Relaxed structures: Fdd2 Ag2O3(110) on R-3m CdCN2(01-12)

2 cells of Ag2O3(110) on 3 of CdCN2(01-12), with [001] along [2-1-10]; the film is strained by −2.4% and −4.8% in the plane and +3.5% along its normal. The learned potential PET-MAD placed the film on the substrate, for up to three pairs of terminations. DFT then relaxed up to 6 Å on each side of the interface, with the rest of the substrate held and the rest of the film rigid, and the same atoms of each slab alone.

The interface (48 Ag, 21 C, 21 Cd, 42 N and 72 O atoms), relaxed in r2SCAN+rVV10:
204
Lattice="3.5329 0 0 0 15.8178 0 0 0 57.6" pbc="T T F"
N 1.77 1.879 6.617
N 1.77 7.151 6.617
N 1.77 12.424 6.617
C 1.769 0.704 6.929
C 1.769 5.977 6.929
C 1.769 11.249 6.929
Cd 0.003 3.27 7.015
Cd 0.003 8.543 7.015
Cd 0.003 13.815 7.015
N 1.769 4.783 7.266
N 1.769 10.055 7.266
N 1.769 15.328 7.266
N 3.532 3.132 9.368
N 3.532 8.405 9.368
N 3.532 13.677 9.368
Cd 1.765 4.621 9.704
Cd 1.765 9.894 9.704
Cd 1.765 15.167 9.704
C 0 1.978 9.776
C 0 7.251 9.776
C 0 12.524 9.776
N 0.001 0.822 10.183
N 0.001 6.094 10.183
N 0.001 11.367 10.183
N 1.766 4.309 12.065
N 1.766 9.581 12.065
N 1.766 14.854 12.065
Cd 0 0.538 12.541
C 1.766 3.175 12.541
Cd 0 5.811 12.541
C 1.766 8.447 12.541
Cd 0 11.083 12.541
C 1.766 13.72 12.541
N 1.766 2.04 13.017
N 1.766 7.313 13.017
N 1.766 12.585 13.017
N 0 0.22 14.887
N 0 5.492 14.887
N 0 10.765 14.887
Cd 1.766 1.722 15.363
C 0 4.358 15.363
Cd 1.766 6.994 15.363
C 0 9.631 15.363
Cd 1.766 12.267 15.363
C 0 14.903 15.363
N 0 3.224 15.838
N 0 8.496 15.838
N 0 13.769 15.838
N 1.766 1.403 17.708
N 1.766 6.676 17.708
N 1.766 11.948 17.708
C 1.766 0.269 18.184
Cd 0 2.905 18.184
C 1.766 5.542 18.184
Cd 0 8.178 18.184
C 1.766 10.814 18.184
Cd 0 13.451 18.184
N 1.766 4.407 18.66
N 1.766 9.68 18.66
N 1.766 14.953 18.66
N 3.518 2.637 20.467
N 3.487 7.953 20.609
N 0.013 13.087 20.648
C 0.054 1.466 20.863
Cd 1.744 4.039 20.971
C 3.501 6.775 20.988
Cd 1.688 9.413 20.976
Cd 1.858 14.776 21.03
C 3.471 11.974 21.142
N 0.114 0.319 21.247
N 3.507 5.614 21.358
N 3.413 10.834 21.645
N 1.856 3.634 23.222
N 2.172 14.699 23.465
N 1.698 6.957 23.635
Cd 3.422 5.457 23.671
C 1.871 13.598 23.791
C 1.584 2.721 23.965
C 1.559 8.101 23.963
Cd 3.157 10.695 23.984
N 1.597 12.399 24.129
N 1.419 9.312 24.272
N 1.284 1.83 24.793
O 0.647 12.376 25.196
Cd 2.68 0.152 25.336
O 0.278 4.723 25.599
Ag 0.103 2.83 26.32
Ag 1.174 9.489 26.452
O 0.82 15.056 26.493
O 0.83 7.333 26.795
Ag 1.512 13.088 26.95
Ag 1.5 5.453 27.067
O 2.27 11.267 27.141
O 2.086 3.529 27.346
O 0.195 1.622 28.039
Ag 3.311 15.532 28.24
O 0.373 9.553 28.402
Ag 3.279 7.688 28.453
O 2.803 13.643 28.467
O 2.792 5.804 28.587
Ag 2.496 10.779 29.107
Ag 2.398 2.798 29.173
O 1.111 12.036 29.738
O 2.153 0.118 29.773
O 1.086 4.075 29.861
O 2.06 8.038 29.936
Ag 2.376 13.295 30.512
Ag 2.356 5.388 30.556
O 2.864 2.399 31.098
O 2.874 10.374 31.094
Ag 3.333 0.495 31.314
O 0.25 6.521 31.442
Ag 3.297 8.447 31.371
O 0.294 14.408 31.412
O 2.044 4.799 32.465
O 2.044 12.708 32.465
Ag 1.541 2.89 32.552
Ag 1.541 10.799 32.552
O 1.106 0.974 32.798
O 1.106 8.883 32.798
Ag 0.616 5.929 33.345
Ag 0.616 13.838 33.345
O 2.866 7.226 34.048
O 2.866 15.135 34.048
O 0.325 3.268 34.051
O 0.325 11.177 34.051
Ag 0.611 0.615 34.753
Ag 0.611 8.524 34.753
O 1.108 5.568 35.298
O 1.108 13.477 35.298
Ag 1.544 3.651 35.545
Ag 1.544 11.56 35.545
O 2.043 1.74 35.634
O 2.043 9.649 35.634
O 0.277 0.034 36.672
O 0.277 7.943 36.672
Ag 3.308 6.034 36.759
Ag 3.308 13.943 36.759
O 2.872 4.118 37.005
O 2.872 12.027 37.005
Ag 2.383 1.164 37.552
Ag 2.383 9.073 37.552
O 1.099 2.461 38.255
O 2.092 6.411 38.258
O 1.099 10.37 38.255
O 2.092 14.32 38.258
Ag 2.377 3.758 38.96
Ag 2.377 11.667 38.96
O 2.874 0.803 39.505
O 2.874 8.711 39.505
O 0.276 4.883 39.841
Ag 3.31 6.795 39.752
O 0.276 12.792 39.841
Ag 3.31 14.704 39.752
O 2.044 3.178 40.879
O 2.044 11.087 40.879
Ag 1.541 1.269 40.966
Ag 1.541 9.178 40.966
O 1.106 7.261 41.212
O 1.106 15.17 41.212
Ag 0.616 4.308 41.759
Ag 0.616 12.217 41.759
O 0.325 1.646 42.465
O 2.866 5.605 42.462
O 0.325 9.555 42.465
O 2.866 13.513 42.462
Ag 0.611 6.902 43.167
Ag 0.611 14.811 43.167
O 1.108 3.946 43.712
O 1.108 11.855 43.712
O 2.043 0.118 44.048
Ag 1.544 2.03 43.959
O 2.043 8.027 44.048
Ag 1.544 9.939 43.959
O 0.277 6.321 45.086
O 0.277 14.23 45.086
Ag 3.308 4.412 45.173
Ag 3.308 12.321 45.173
O 2.873 2.484 45.433
O 2.873 10.393 45.433
Ag 2.385 7.451 45.986
Ag 2.385 15.359 45.986
O 2.039 4.835 46.607
O 2.039 12.744 46.607
O 1.066 0.796 46.708
O 1.066 8.705 46.708
Ag 2.37 2.092 47.421
Ag 2.37 10 47.421
O 2.908 7.1 47.963
O 2.908 15.009 47.963
Ag 3.297 5.149 48.096
Ag 3.297 13.058 48.096
O 0.274 3.253 48.178
O 0.274 11.162 48.178
O 2.017 1.502 49.34
Ag 1.313 7.508 49.338
O 2.017 9.41 49.34
Ag 1.313 15.417 49.338
O 1.053 5.508 49.578
O 1.053 13.416 49.578
Ag 1.286 3.302 50.14
Ag 1.286 11.211 50.14
O 3.017 3.476 50.962
O 3.017 11.385 50.962

The strained slab of Fdd2 Ag2O3(110) alone (48 Ag and 72 O atoms), relaxed in r2SCAN+rVV10:
120
Lattice="3.5329 0 0 0 15.8178 0 0 0 38.4" pbc="T T F"
O 0.423 4.62 6.503
O 0.423 12.529 6.502
Ag 0.318 2.896 7.444
Ag 0.318 10.805 7.444
O 1.07 7.246 7.725
O 1.07 15.154 7.725
Ag 1.633 5.387 7.904
Ag 1.633 13.296 7.904
O 2.087 3.376 8.097
O 2.087 11.285 8.097
O 0.296 1.651 9.076
O 0.297 9.56 9.076
Ag 3.387 7.64 9.215
Ag 3.387 15.549 9.215
O 2.916 5.734 9.435
O 2.916 13.643 9.435
Ag 2.386 2.732 10.064
Ag 2.386 10.641 10.064
O 2.139 0.116 10.706
O 1.108 4.042 10.718
O 2.139 8.025 10.706
O 1.109 11.951 10.718
Ag 2.4 5.342 11.41
Ag 2.4 13.251 11.41
O 2.907 2.398 11.996
O 2.907 10.307 11.996
Ag 3.336 0.472 12.215
Ag 3.336 8.381 12.215
O 0.299 6.467 12.298
O 0.299 14.376 12.298
O 2.066 4.759 13.346
O 2.066 12.668 13.346
Ag 1.563 2.85 13.434
Ag 1.563 10.759 13.434
O 1.128 0.934 13.68
O 1.128 8.843 13.68
Ag 0.638 5.889 14.227
Ag 0.638 13.798 14.227
O 0.347 3.228 14.933
O 2.888 7.186 14.929
O 0.347 11.136 14.933
O 2.888 15.095 14.929
Ag 0.633 0.575 15.634
Ag 0.633 8.483 15.634
O 1.13 5.527 16.18
O 1.13 13.436 16.18
Ag 1.566 3.611 16.427
Ag 1.566 11.52 16.427
O 2.065 1.699 16.516
O 2.065 9.608 16.516
Ag 3.33 5.994 17.64
O 0.299 7.903 17.553
Ag 3.33 13.902 17.64
O 0.299 15.811 17.553
O 2.894 4.077 17.887
O 2.894 11.986 17.887
Ag 2.405 1.124 18.434
Ag 2.405 9.033 18.434
O 1.121 2.421 19.136
O 2.114 6.371 19.14
O 1.121 10.329 19.136
O 2.114 14.28 19.14
Ag 2.399 3.718 19.841
Ag 2.399 11.627 19.841
O 2.896 0.762 20.387
O 2.896 8.671 20.387
Ag 3.332 6.755 20.634
Ag 3.332 14.664 20.634
O 0.298 4.843 20.723
O 0.298 12.752 20.723
Ag 1.563 1.228 21.847
O 2.066 3.137 21.76
Ag 1.563 9.137 21.847
O 2.066 11.046 21.76
O 1.128 7.221 22.093
O 1.128 15.13 22.093
Ag 0.638 4.268 22.641
Ag 0.638 12.177 22.641
O 0.347 1.606 23.347
O 2.888 5.564 23.343
O 0.347 9.515 23.347
O 2.888 13.473 23.343
Ag 0.633 6.862 24.048
Ag 0.633 14.771 24.048
O 1.13 3.906 24.594
O 1.13 11.815 24.594
Ag 1.566 1.99 24.84
Ag 1.566 9.899 24.84
O 2.065 0.078 24.93
O 2.065 7.987 24.93
O 0.299 6.281 25.967
O 0.299 14.19 25.967
Ag 3.33 4.372 26.054
Ag 3.33 12.281 26.054
O 2.894 2.444 26.314
O 2.894 10.353 26.314
Ag 2.406 7.41 26.868
Ag 2.406 15.319 26.868
O 2.061 4.795 27.488
O 2.061 12.704 27.488
O 1.088 0.755 27.59
O 1.088 8.664 27.59
Ag 2.392 2.051 28.302
Ag 2.392 9.96 28.302
O 2.93 7.06 28.845
O 2.93 14.969 28.845
Ag 3.319 5.109 28.977
Ag 3.319 13.018 28.977
O 0.296 3.213 29.059
O 0.296 11.122 29.059
O 2.039 1.461 30.222
Ag 1.335 7.468 30.219
O 2.039 9.37 30.222
Ag 1.335 15.377 30.219
O 1.075 5.467 30.459
O 1.075 13.376 30.459
Ag 1.308 3.262 31.022
Ag 1.308 11.171 31.022
O 3.039 3.436 31.843
O 3.039 11.344 31.843
